Relaxed point defects in Ge3Si (P-4m2)

Each is one defect in a periodic cell, named by the atoms that it adds and removes. Nearby atoms may have rearranged, and its site needn't be the most stable one. Unless it was free, the lattice is the bulk crystal's, which may come from another functional.

One interstitial Ni atom (Ge72NiSi24, charge +1, atomic moments summing to 0.7 μB), relaxed in r2SCAN:
97
Lattice="7.9324 0 -11.2091 3.9662 11.8987 -5.6045 7.9324 3.9662 11.2091" pbc="T T T"
Ge 9.895 11.898 -12.662
Ge 9.916 7.929 -12.644
Ge 13.881 11.882 -12.532
Ge 7.933 0.002 -11.203
Ge 7.938 7.933 -11.208
Ge 11.904 7.943 -11.227
Ge 11.84 11.915 -11.205
Ge 7.91 1.994 -9.78
Ge 7.93 5.953 -9.773
Ge 11.901 5.959 -9.773
Ge 7.932 9.921 -9.778
Ge 11.906 9.919 -9.785
Ge 15.873 13.895 -9.753
Si 9.883 1.992 -8.42
Si 9.911 5.943 -8.411
Si 9.913 9.904 -8.414
Si 13.879 9.917 -8.41
Si 13.878 13.876 -8.403
Ge 5.929 11.897 -7.065
Ge 5.947 3.966 -7.038
Ge 9.936 3.954 -7.028
Ge 5.929 7.935 -7.047
Ge 9.924 7.925 -7.037
Ge 13.877 7.936 -7.041
Ge 9.96 11.881 -7.036
Ge 13.881 11.897 -7.034
Ge 7.93 11.915 -5.674
Ge 3.97 3.961 -5.599
Ge 7.928 3.965 -5.612
Ge 11.911 3.963 -5.599
Ge 7.911 7.919 -5.633
Ge 11.899 7.93 -5.603
Ge 11.912 11.899 -5.586
Ge 15.861 11.896 -5.608
Ge 3.965 1.982 -4.166
Ge 7.929 1.993 -4.16
Ge 7.938 5.945 -4.169
Ge 3.965 5.95 -4.167
Ge 11.902 5.952 -4.168
Ge 3.938 9.907 -4.176
Ge 7.983 9.864 -4.163
Ge 11.919 9.913 -4.165
Ge 15.864 9.92 -4.173
Ge 11.917 13.89 -4.163
Ge 15.854 13.883 -4.177
Ni 6.866 11.898 -3.509
Si 5.936 1.98 -2.79
Si 5.949 5.945 -2.808
Si 9.917 5.946 -2.805
Si 13.882 5.944 -2.802
Si 5.902 9.905 -2.798
Si 9.944 9.904 -2.791
Si 13.892 9.908 -2.794
Si 9.946 13.889 -2.793
Si 13.89 13.878 -2.796
Si 17.828 13.873 -2.811
Ge 1.962 3.96 -1.445
Ge 5.95 3.962 -1.42
Ge 9.909 3.965 -1.431
Ge 13.885 3.966 -1.427
Ge 5.981 7.92 -1.424
Ge 9.927 7.923 -1.423
Ge 13.879 7.928 -1.429
Ge 9.907 11.897 -1.433
Ge 13.885 11.896 -1.426
Ge 3.936 3.999 -0.028
Ge 7.932 3.971 0.006
Ge 11.896 3.966 -0.007
Ge 7.949 7.942 0.007
Ge 11.902 7.933 0.001
Ge 15.855 7.94 -0.006
Ge 7.955 11.899 0.045
Ge 11.894 11.898 -0.007
Ge 4.028 2.033 1.424
Ge 7.936 5.957 1.439
Ge 11.889 5.955 1.428
Ge 11.897 9.921 1.431
Ge 11.89 13.887 1.424
Ge 7.947 9.911 1.459
Si 5.95 5.95 2.797
Si 9.915 5.946 2.804
Si 13.863 5.952 2.795
Si 9.926 9.906 2.813
Si 13.876 9.911 2.797
Si 9.922 13.878 2.811
Si 13.872 13.874 2.783
Ge 5.956 3.975 4.177
Ge 9.915 3.967 4.175
Ge 9.921 7.928 4.181
Ge 9.911 11.894 4.176
Ge 7.933 3.971 5.6
Ge 11.895 3.968 5.603
Ge 7.928 7.935 5.597
Ge 11.888 11.891 5.601
Ge 7.922 5.958 7.029
Si 9.9 5.949 8.388
Si 9.911 9.913 8.4
